Relaxed point defects in AgTaO3 (Pnma)

Each is one defect in a periodic cell, named by the atoms that it adds and removes. Nearby atoms may have rearranged, and its site needn't be the most stable one. Unless it was free, the lattice is the bulk crystal's, which may come from another functional.

One interstitial He atom (Ag4HeO12Ta4), relaxed in r2SCAN with the lattice free:
21
Lattice="-0.0091 0 5.5898 5.5893 0 -0.0092 0 7.9249 0" pbc="T T T"
Ta 5.564 3.983 0.024
Ta 5.564 7.905 0.024
O 0.191 5.944 0.11
He 3.791 1.981 1.008
O 1.693 0.111 1.195
O 1.693 3.852 1.195
O 4.508 3.969 1.652
O 4.508 7.919 1.652
O 2.847 5.944 2.683
Ta 2.777 3.977 2.777
Ta 2.777 7.91 2.777
Ag 0.021 1.981 2.873
O 2.913 1.981 2.941
Ag 5.578 5.944 2.86
O 1.232 4.036 3.969
O 1.232 7.851 3.969
O 4.033 4.097 4.439
O 4.033 7.79 4.439
Ag 2.397 1.981 5.188
O 0.027 1.981 5.474
Ag 2.763 5.944 5.556
